Relaxed structures: Pm-3m TmTl(100) on P212121 As2O5(100)

5 cells of TmTl(100) on 1 of As2O5(100), with [02-1] along [010]; the film is strained by +4.4% and +2.3% in the plane and −5.7% along its normal. The learned potential PET-MAD placed the film on the substrate, for up to three pairs of terminations. DFT then relaxed up to 6 Å on each side of the interface, with the rest of the substrate held and the rest of the film rigid, and the same atoms of each slab alone.

The interface (32 As, 80 O, 20 Tl and 20 Tm atoms), relaxed in r2SCAN+rVV10:
152
Lattice="8.477 0 0 0 8.6553 0 0 0 48" pbc="T T F"
O 7.46 2.212 7.454
O 1.593 1.236 8.349
O 4.351 1.168 8.4
O 1.888 8.498 8.549
As 8.322 1.661 8.688
As 5.561 5.019 8.721
O 4.284 3.909 9.317
O 8.014 0.108 9.414
As 4.475 2.191 9.626
O 4.971 6.494 9.675
O 6.882 4.634 9.796
O 0.086 2.736 10.021
As 1.028 7.979 10.048
O 6.08 2.087 10.287
O 2.28 6.628 10.302
O 8.324 6.819 10.633
O 3.3 2.152 10.908
As 3.882 6.777 10.923
As 7.144 3.337 11.011
O 1.429 0.397 11.292
O 4.11 8.427 11.271
O 8.43 4.377 11.887
O 5.777 3.91 12.056
As 8.202 6.02 12.139
As 2.971 0.901 12.161
O 7.524 2.022 12.238
O 4.021 5.786 12.281
O 6.591 6.431 12.496
O 1.916 2.174 12.966
O 4.447 1.439 13.079
O 0.958 6.446 13.183
As 5.522 5.154 13.296
As 0.282 1.867 13.358
O 2.687 8.304 13.435
O 0.039 0.206 13.637
O 4.277 4.122 14.121
O 6.922 4.696 14.33
As 4.519 2.456 14.42
As 1.291 7.803 14.448
O 5.162 6.545 14.506
O 0.182 2.88 14.689
O 6.151 2.177 14.839
O 2.326 6.505 15.236
O 8.294 7.207 15.386
O 3.315 2.217 15.57
As 7.186 3.476 15.628
O 1.555 0.368 15.746
As 3.958 6.784 15.656
O 4.2 8.449 15.955
O 8.438 4.534 16.438
O 5.794 3.959 16.647
As 8.197 6.199 16.737
As 2.948 0.852 16.766
O 7.553 2.111 16.823
O 4.056 5.776 17.007
O 6.565 6.478 17.157
O 1.912 2.151 17.554
O 4.421 1.448 17.704
As 5.529 5.18 17.945
O 0.924 6.438 17.888
As 0.28 1.872 17.974
O 2.683 8.287 18.064
O 0.039 0.206 18.273
O 4.277 4.122 18.756
O 6.922 4.696 18.965
As 4.519 2.456 19.055
O 5.162 6.545 19.141
As 1.291 7.803 19.083
O 0.182 2.88 19.325
O 6.151 2.177 19.475
O 2.326 6.505 19.872
O 8.294 7.207 20.021
O 3.315 2.217 20.205
As 7.186 3.476 20.263
As 3.958 6.784 20.291
O 1.555 0.368 20.381
O 4.2 8.449 20.59
O 8.446 4.554 21.048
O 5.722 3.965 21.18
As 2.931 0.829 21.391
As 8.216 6.215 21.396
O 7.543 2.13 21.502
O 4.029 5.806 21.672
O 6.551 6.469 21.717
O 1.91 2.133 22.212
O 4.329 1.386 22.489
As 5.523 5.169 22.48
As 0.288 1.809 22.596
O 2.638 8.19 22.582
O 0.787 6.405 22.698
O 0.046 0.189 22.997
O 6.962 4.517 23.284
O 4.323 4.059 23.405
As 4.535 2.415 23.792
As 1.413 7.883 23.845
O 5.319 6.363 23.869
O 0.203 2.754 24.022
O 6.178 2.024 24.106
O 2.582 6.47 24.467
As 7.176 3.465 24.684
O 1.946 0.471 24.92
As 4.156 6.513 25.092
O 0.179 7.312 25.066
O 3.82 2.314 25.332
As 0.213 5.576 25.445
O 4.72 7.836 25.929
O 4.222 5.136 26.136
O 0.394 3.328 26.544
Tm 2.406 3.679 26.556
O 7.322 5.867 26.621
O 1.451 5.684 26.769
As 1.88 0.476 26.953
Tm 4.67 0.946 27.057
O 6.152 2.48 27.191
Tm 5.886 4.551 27.42
Tm 8.127 2.026 27.862
Tm 0.199 7.023 27.87
Tl 3.176 2.587 29.494
Tl 6.623 0.289 29.729
Tl 0.029 4.321 29.846
Tl 5.129 6.257 29.884
Tl 2.158 7.929 29.882
Tm 5.894 3.308 31.151
Tm 2.641 5.17 31.308
Tm 0.796 1.657 31.361
Tm 7.845 6.804 31.501
Tm 4.35 0.116 31.628
Tl 6.864 0.855 33.245
Tl 3.473 2.586 33.245
Tl 0.082 4.317 33.245
Tl 5.168 6.048 33.245
Tl 1.778 7.779 33.245
Tm 0.93 1.72 34.993
Tm 6.016 3.452 34.993
Tm 2.625 5.183 34.993
Tm 7.712 6.914 34.993
Tm 4.321 8.645 34.993
Tl 6.866 0.853 36.862
Tl 3.475 2.584 36.862
Tl 0.084 4.315 36.862
Tl 5.17 6.046 36.862
Tl 1.78 7.777 36.862
Tm 0.928 1.724 38.665
Tm 6.015 3.455 38.665
Tm 2.624 5.186 38.665
Tm 7.71 6.917 38.665
Tm 4.319 8.648 38.665
Tl 6.864 0.863 40.321
Tl 3.473 2.594 40.321
Tl 0.083 4.325 40.321
Tl 5.169 6.056 40.321
Tl 1.778 7.787 40.321

The strained slab of Pm-3m TmTl(100) alone (20 Tl and 20 Tm atoms), relaxed in r2SCAN+rVV10:
40
Lattice="8.477 0 0 0 8.6553 0 0 0 25.6" pbc="T T F"
Tm 3.729 0.957 6.744
Tm 0.338 2.688 6.744
Tm 5.424 4.419 6.744
Tm 2.033 6.151 6.744
Tm 7.12 7.881 6.744
Tl 1.186 0.092 8.291
Tl 6.272 1.823 8.291
Tl 2.881 3.554 8.291
Tl 7.967 5.285 8.291
Tl 4.576 7.016 8.291
Tm 3.729 0.958 10.192
Tm 0.338 2.689 10.192
Tm 5.424 4.42 10.192
Tm 2.034 6.151 10.192
Tm 7.12 7.882 10.192
Tl 1.186 0.093 11.94
Tl 6.272 1.824 11.94
Tl 2.881 3.555 11.94
Tl 7.968 5.286 11.94
Tl 4.577 7.017 11.94
Tm 3.729 0.958 13.688
Tm 0.338 2.689 13.688
Tm 5.425 4.42 13.688
Tm 2.034 6.152 13.688
Tm 7.12 7.883 13.688
Tl 1.188 0.09 15.557
Tl 6.274 1.822 15.557
Tl 2.884 3.553 15.557
Tl 7.97 5.284 15.557
Tl 4.579 7.015 15.557
Tm 3.728 0.962 17.36
Tm 0.337 2.693 17.36
Tm 5.423 4.424 17.36
Tm 2.032 6.155 17.36
Tm 7.119 7.886 17.36
Tl 1.186 0.101 19.016
Tl 6.273 1.832 19.016
Tl 2.882 3.563 19.016
Tl 7.968 5.294 19.016
Tl 4.577 7.025 19.016
